Relaxed surfaces of Pt6InGa5 (P6/mmm)

Miller indices refer to the conventional cell with roughly a = 5.4 Å, c = 8.1 Å. A slab's termination, or an adsorbate's site, needn't be the most stable one. Unless it was free, the lattice is the bulk crystal's, which may come from another functional.

A (0001) slab (10 Ga, 2 In and 12 Pt atoms), relaxed in RPBE with the first 12 atoms held:
24
Lattice="5.5638 0 0 -2.7819 4.8184 0 0 0 29.1895" pbc="T T F"
Ga 2.782 1.606 5.836
Ga 0 3.212 5.836
Ga 0 0 7.964
Pt 2.782 0 8.057
Pt -1.391 2.409 8.057
Pt 1.391 2.409 8.057
Ga 2.782 1.606 10.166
Ga 0 3.212 10.166
In 0 0 12.285
Pt 2.782 0 12.285
Pt -1.391 2.409 12.285
Pt 1.391 2.409 12.285
Ga 2.782 1.606 14.395
Ga 0 3.212 14.395
Ga 0 0 16.548
Pt 2.782 0 16.534
Pt -1.391 2.409 16.534
Pt 1.391 2.409 16.534
Ga 2.782 1.606 18.668
Ga 0 3.212 18.668
Pt 2.782 0 20.63
Pt -1.391 2.409 20.63
Pt 1.391 2.409 20.63
In 0 0 21.105

A (0001) slab with H added as an adsorbate (30 Ga, 1 H, 6 In and 36 Pt atoms), relaxed in RPBE with the first 36 atoms held:
73
Lattice="0 9.6369 0 -8.3458 4.8184 0 0 0 29.1895" pbc="T T F"
Ga -2.782 1.606 5.836
Ga -5.564 3.212 5.836
Ga 0 3.212 5.836
Ga -5.564 6.425 5.836
Ga 0 6.425 5.836
Ga -2.782 8.031 5.836
Ga 0 0 7.964
Ga -2.782 4.818 7.964
Ga -5.564 9.637 7.964
Pt -4.173 2.409 8.057
Pt -1.391 2.409 8.057
Pt -5.564 4.818 8.057
Pt 0 4.818 8.057
Pt -6.955 7.228 8.057
Pt -4.173 7.228 8.057
Pt -1.391 7.228 8.057
Pt -2.782 9.637 8.057
Pt -6.955 12.046 8.057
Ga -2.782 1.606 10.166
Ga -5.564 3.212 10.166
Ga 0 3.212 10.166
Ga -5.564 6.425 10.166
Ga 0 6.425 10.166
Ga -2.782 8.031 10.166
In 0 0 12.285
Pt -4.173 2.409 12.285
Pt -1.391 2.409 12.285
Pt -5.564 4.818 12.285
In -2.782 4.818 12.285
Pt 0 4.818 12.285
Pt -6.955 7.228 12.285
Pt -4.173 7.228 12.285
Pt -1.391 7.228 12.285
In -5.564 9.637 12.285
Pt -2.782 9.637 12.285
Pt -6.955 12.046 12.285
Ga -2.782 1.606 14.387
Ga -5.564 3.222 14.387
Ga -5.564 6.425 14.396
Ga 0 6.425 14.387
Ga -8.338 8.026 14.387
Ga -2.79 8.026 14.387
Pt -4.173 2.414 16.52
Pt -1.387 2.407 16.52
Pt -5.564 4.821 16.548
Ga -2.778 4.816 16.534
Pt -6.952 7.226 16.548
Pt -4.175 7.226 16.548
Pt -1.395 7.225 16.52
Pt -8.342 9.635 16.52
Ga -5.564 9.641 16.534
Pt -2.786 9.635 16.52
Ga -0.004 9.635 16.534
Pt -6.955 12.051 16.52
Ga -2.782 1.606 18.63
Ga -5.564 3.223 18.646
Ga 0 6.425 18.63
Ga -8.337 8.026 18.646
Ga -2.791 8.025 18.646
Ga -5.564 6.425 18.695
Pt -4.168 2.414 20.591
Pt -1.389 2.403 20.591
Pt -1.393 7.221 20.591
Pt -8.34 9.639 20.591
Pt -2.788 9.638 20.591
Pt -6.959 12.051 20.591
Pt -5.564 4.792 20.703
Pt -6.978 7.241 20.703
Pt -4.15 7.241 20.704
In -2.757 4.804 21.031
In -0.025 9.622 21.031
In -5.564 9.666 21.031
H -5.564 6.425 21.599

A (0001) slab with H added as an adsorbate (30 Ga, 1 H, 6 In and 36 Pt atoms), relaxed in RPBE with the first 36 atoms held:
73
Lattice="0 9.6369 0 -8.3458 4.8184 0 0 0 29.1895" pbc="T T F"
In 0 0 5.599
In -2.782 4.818 5.599
In -5.564 9.637 5.599
Pt -4.173 2.409 6.063
Pt -1.391 2.409 6.063
Pt -5.564 4.818 6.063
Pt 0 4.818 6.063
Pt -6.955 7.228 6.063
Pt -4.173 7.228 6.063
Pt -1.391 7.228 6.063
Pt -2.782 9.637 6.063
Pt -6.955 12.046 6.063
Ga -2.782 1.606 8.026
Ga -5.564 3.212 8.026
Ga 0 3.212 8.026
Ga -5.564 6.425 8.026
Ga 0 6.425 8.026
Ga -2.782 8.031 8.026
Ga 0 0 10.162
Pt -4.173 2.409 10.162
Pt -1.391 2.409 10.162
Pt -5.564 4.818 10.162
Ga -2.782 4.818 10.162
Pt 0 4.818 10.162
Pt -6.955 7.228 10.162
Pt -4.173 7.228 10.162
Pt -1.391 7.228 10.162
Ga -5.564 9.637 10.162
Pt -2.782 9.637 10.162
Pt -6.955 12.046 10.162
Ga -2.782 1.606 12.285
Ga -5.564 3.212 12.285
Ga 0 3.212 12.285
Ga -5.564 6.425 12.285
Ga 0 6.425 12.285
Ga -2.782 8.031 12.285
Pt -4.176 2.418 14.389
Pt -1.383 2.408 14.388
Pt -5.564 4.825 14.386
In -2.779 4.816 14.405
Pt -6.949 7.224 14.386
Pt -4.18 7.224 14.384
Pt -1.399 7.226 14.389
Pt -8.34 9.63 14.389
In -5.564 9.641 14.405
Pt -2.788 9.631 14.389
In -0.004 9.634 14.404
Pt -6.952 12.054 14.388
Ga -2.782 1.608 16.468
Ga -5.565 3.307 16.524
Ga -8.264 7.982 16.524
Ga -2.865 7.983 16.52
Ga -8.345 11.242 16.468
Ga -5.567 6.423 16.585
Pt -1.424 2.436 18.556
Pt -0.044 4.831 18.554
Pt -1.362 7.255 18.551
Pt -2.744 9.648 18.551
Pt -6.948 12.004 18.556
Pt -4.184 12.002 18.554
Ga -8.332 4.826 18.704
Ga -2.8 4.826 18.706
Ga -5.566 9.617 18.706
Pt -5.564 4.795 18.776
Pt -6.975 7.239 18.776
Pt -4.153 7.239 18.772
Ga -0.169 3.311 20.799
Ga -5.561 6.426 20.775
Ga -0.002 6.424 20.814
Ga -2.614 8.127 20.799
Ga -2.783 11.242 20.814
Ga -5.563 12.653 20.799
H -5.561 6.426 22.341

A (0001) slab (30 Ga, 6 In and 36 Pt atoms), relaxed in RPBE with the first 36 atoms held:
72
Lattice="0 9.6369 0 -8.3458 4.8184 0 0 0 29.1895" pbc="T T F"
Ga -2.782 1.606 5.836
Ga -5.564 3.212 5.836
Ga 0 3.212 5.836
Ga -5.564 6.425 5.836
Ga 0 6.425 5.836
Ga -2.782 8.031 5.836
Ga 0 0 7.964
Ga -2.782 4.818 7.964
Ga -5.564 9.637 7.964
Pt -4.173 2.409 8.057
Pt -1.391 2.409 8.057
Pt -5.564 4.818 8.057
Pt 0 4.818 8.057
Pt -6.955 7.228 8.057
Pt -4.173 7.228 8.057
Pt -1.391 7.228 8.057
Pt -2.782 9.637 8.057
Pt -6.955 12.046 8.057
Ga -2.782 1.606 10.166
Ga -5.564 3.212 10.166
Ga 0 3.212 10.166
Ga -5.564 6.425 10.166
Ga 0 6.425 10.166
Ga -2.782 8.031 10.166
In 0 0 12.285
Pt -4.173 2.409 12.285
Pt -1.391 2.409 12.285
Pt -5.564 4.818 12.285
In -2.782 4.818 12.285
Pt 0 4.818 12.285
Pt -6.955 7.228 12.285
Pt -4.173 7.228 12.285
Pt -1.391 7.228 12.285
In -5.564 9.637 12.285
Pt -2.782 9.637 12.285
Pt -6.955 12.046 12.285
Ga -2.782 1.606 14.391
Ga -5.564 3.219 14.392
Ga -5.564 6.425 14.394
Ga 0 6.425 14.391
Ga -8.34 8.027 14.392
Ga -2.788 8.027 14.392
Pt -4.172 2.411 16.529
Pt -1.39 2.408 16.529
Pt -5.564 4.819 16.546
Ga -2.781 4.818 16.545
Pt -6.954 7.227 16.546
Pt -4.173 7.227 16.546
Pt -1.392 7.226 16.529
Pt -8.344 9.637 16.529
Ga -5.564 9.638 16.545
Pt -2.784 9.637 16.529
Ga -0.001 9.636 16.545
Pt -6.956 12.048 16.529
Ga -2.782 1.606 18.659
Ga -5.564 3.214 18.662
Ga -5.564 6.425 18.675
Ga 0 6.425 18.659
Ga -8.345 8.03 18.662
Ga -2.783 8.03 18.662
Pt -1.393 2.412 20.621
Pt -5.564 4.815 20.635
Pt -0.004 4.819 20.621
Pt -6.958 7.229 20.635
Pt -4.17 7.229 20.635
Pt -1.389 7.23 20.621
Pt -2.778 9.637 20.621
Pt -6.953 12.043 20.621
Pt -4.174 12.043 20.621
In -8.342 4.821 21.061
In -2.786 4.821 21.061
In -5.564 9.632 21.061

A (0001) slab with S added as an adsorbate (30 Ga, 6 In, 36 Pt and 1 S atoms), relaxed in RPBE with the first 36 atoms held:
73
Lattice="0 9.6369 0 -8.3458 4.8184 0 0 0 29.1895" pbc="T T F"
In 0 0 5.599
In -2.782 4.818 5.599
In -5.564 9.637 5.599
Pt -4.173 2.409 6.063
Pt -1.391 2.409 6.063
Pt -5.564 4.818 6.063
Pt 0 4.818 6.063
Pt -6.955 7.228 6.063
Pt -4.173 7.228 6.063
Pt -1.391 7.228 6.063
Pt -2.782 9.637 6.063
Pt -6.955 12.046 6.063
Ga -2.782 1.606 8.026
Ga -5.564 3.212 8.026
Ga 0 3.212 8.026
Ga -5.564 6.425 8.026
Ga 0 6.425 8.026
Ga -2.782 8.031 8.026
Ga 0 0 10.162
Pt -4.173 2.409 10.162
Pt -1.391 2.409 10.162
Pt -5.564 4.818 10.162
Ga -2.782 4.818 10.162
Pt 0 4.818 10.162
Pt -6.955 7.228 10.162
Pt -4.173 7.228 10.162
Pt -1.391 7.228 10.162
Ga -5.564 9.637 10.162
Pt -2.782 9.637 10.162
Pt -6.955 12.046 10.162
Ga -2.782 1.606 12.285
Ga -5.564 3.212 12.285
Ga 0 3.212 12.285
Ga -5.564 6.425 12.285
Ga 0 6.425 12.285
Ga -2.782 8.031 12.285
Pt -4.168 2.418 14.412
Pt -1.384 2.402 14.376
Pt -5.573 4.821 14.376
In -2.782 4.818 14.384
Pt -6.955 7.228 14.427
Pt -4.18 7.234 14.376
Pt -1.396 7.218 14.412
Pt -8.336 9.634 14.376
In -5.561 9.642 14.412
Pt -2.782 9.637 14.398
In -0.003 9.632 14.412
Pt -6.955 12.046 14.398
Ga -2.732 1.594 16.518
Ga -5.599 3.25 16.518
Ga -0.064 3.249 16.516
Ga -5.5 6.388 16.516
Ga -2.832 8.043 16.518
Ga -8.31 11.206 16.518
Pt -6.955 7.228 18.512
Pt -1.387 7.234 18.516
Pt -4.177 12.04 18.516
Pt -2.782 9.637 18.641
Pt -6.955 12.046 18.641
Pt -1.383 2.397 18.684
Ga -8.343 4.824 18.717
Pt -5.578 4.82 18.684
Ga -2.782 4.818 18.667
Pt -4.181 7.24 18.684
Pt -8.331 9.636 18.684
Ga -5.567 9.632 18.717
Ga -0.076 3.256 20.791
Ga -5.488 6.381 20.791
Ga -0.083 6.504 20.826
Ga -2.672 7.998 20.826
Ga -2.892 11.275 20.826
Ga -5.481 12.77 20.826
S -6.955 7.228 22.317

A (0001) slab with S added as an adsorbate (30 Ga, 6 In, 36 Pt and 1 S atoms), relaxed in RPBE with the first 36 atoms held:
73
Lattice="0 9.6369 0 -8.3458 4.8184 0 0 0 29.1895" pbc="T T F"
In 0 0 5.599
In -2.782 4.818 5.599
In -5.564 9.637 5.599
Pt -4.173 2.409 6.063
Pt -1.391 2.409 6.063
Pt -5.564 4.818 6.063
Pt 0 4.818 6.063
Pt -6.955 7.228 6.063
Pt -4.173 7.228 6.063
Pt -1.391 7.228 6.063
Pt -2.782 9.637 6.063
Pt -6.955 12.046 6.063
Ga -2.782 1.606 8.026
Ga -5.564 3.212 8.026
Ga 0 3.212 8.026
Ga -5.564 6.425 8.026
Ga 0 6.425 8.026
Ga -2.782 8.031 8.026
Ga 0 0 10.162
Pt -4.173 2.409 10.162
Pt -1.391 2.409 10.162
Pt -5.564 4.818 10.162
Ga -2.782 4.818 10.162
Pt 0 4.818 10.162
Pt -6.955 7.228 10.162
Pt -4.173 7.228 10.162
Pt -1.391 7.228 10.162
Ga -5.564 9.637 10.162
Pt -2.782 9.637 10.162
Pt -6.955 12.046 10.162
Ga -2.782 1.606 12.285
Ga -5.564 3.212 12.285
Ga 0 3.212 12.285
Ga -5.564 6.425 12.285
Ga 0 6.425 12.285
Ga -2.782 8.031 12.285
In 0 0 14.412
Pt -1.388 2.41 14.403
Pt -5.568 4.817 14.417
In -2.786 4.814 14.399
Pt 0 4.823 14.365
Pt -6.958 7.229 14.403
Pt -4.168 7.225 14.384
Pt -1.394 7.222 14.397
In -5.559 9.633 14.399
Pt -2.778 9.636 14.417
Pt -6.952 12.04 14.397
Pt -4.177 12.044 14.384
Ga -2.803 1.68 16.526
Ga 0 3.143 16.524
Ga -5.506 3.181 16.536
Ga -5.543 6.498 16.526
Ga 0 6.477 16.489
Ga -2.84 8 16.536
Pt -5.645 4.865 18.546
Pt 0 4.863 18.48
Pt -2.701 9.684 18.546
Ga 0 0.007 18.622
Pt -1.382 7.237 18.578
Pt -6.963 12.055 18.578
Pt -4.193 2.436 18.709
Pt -1.444 2.537 18.67
Ga -2.849 4.842 18.75
Pt -4.152 7.255 18.709
Pt -6.902 7.355 18.67
Ga -5.497 9.66 18.75
Ga 0 3.561 20.727
Ga 0 6.432 20.82
Ga -6.123 5.913 20.937
Ga -2.696 7.873 20.859
Ga -2.223 10.732 20.937
Ga -5.65 12.692 20.859
S 0 1.681 22.086

A (0001) slab (30 Ga, 6 In and 36 Pt atoms), relaxed in RPBE with the first 36 atoms held:
72
Lattice="0 9.6369 0 -8.3458 4.8184 0 0 0 29.1895" pbc="T T F"
In 0 0 5.599
In -2.782 4.818 5.599
In -5.564 9.637 5.599
Pt -4.173 2.409 6.063
Pt -1.391 2.409 6.063
Pt -5.564 4.818 6.063
Pt 0 4.818 6.063
Pt -6.955 7.228 6.063
Pt -4.173 7.228 6.063
Pt -1.391 7.228 6.063
Pt -2.782 9.637 6.063
Pt -6.955 12.046 6.063
Ga -2.782 1.606 8.026
Ga -5.564 3.212 8.026
Ga 0 3.212 8.026
Ga -5.564 6.425 8.026
Ga 0 6.425 8.026
Ga -2.782 8.031 8.026
Ga 0 0 10.162
Pt -4.173 2.409 10.162
Pt -1.391 2.409 10.162
Pt -5.564 4.818 10.162
Ga -2.782 4.818 10.162
Pt 0 4.818 10.162
Pt -6.955 7.228 10.162
Pt -4.173 7.228 10.162
Pt -1.391 7.228 10.162
Ga -5.564 9.637 10.162
Pt -2.782 9.637 10.162
Pt -6.955 12.046 10.162
Ga -2.782 1.606 12.285
Ga -5.564 3.212 12.285
Ga 0 3.212 12.285
Ga -5.564 6.425 12.285
Ga 0 6.425 12.285
Ga -2.782 8.031 12.285
In 0 0 14.389
Pt -4.173 2.409 14.391
Pt -1.391 2.41 14.392
Pt -5.563 4.818 14.392
In -2.782 4.818 14.411
Pt -0.001 4.818 14.392
Pt -6.955 7.228 14.385
Pt -4.172 7.227 14.392
Pt -1.391 7.228 14.391
In -5.564 9.637 14.389
Pt -2.782 9.637 14.385
Pt -6.955 12.046 14.385
Ga -5.576 6.432 16.511
Ga -8.333 8.024 16.511
Ga -2.781 8.045 16.512
Ga -2.783 11.229 16.512
Ga -8.334 11.251 16.512
Ga -5.576 12.841 16.512
Pt -1.391 2.409 18.6
Pt -5.564 4.818 18.6
Pt 0 4.819 18.6
Pt -6.955 7.228 18.638
Pt -4.173 7.228 18.6
Pt -1.389 7.232 18.604
Pt -2.782 9.637 18.638
Pt -6.955 12.046 18.638
Pt -4.175 12.042 18.604
Ga -8.345 4.82 18.714
Ga -2.782 4.818 18.686
Ga -5.565 9.635 18.714
Ga -2.779 1.638 20.831
Ga -5.538 3.23 20.831
Ga -0.025 3.227 20.829
Ga -5.539 6.41 20.829
Ga -0.026 6.407 20.831
Ga -2.784 7.999 20.831
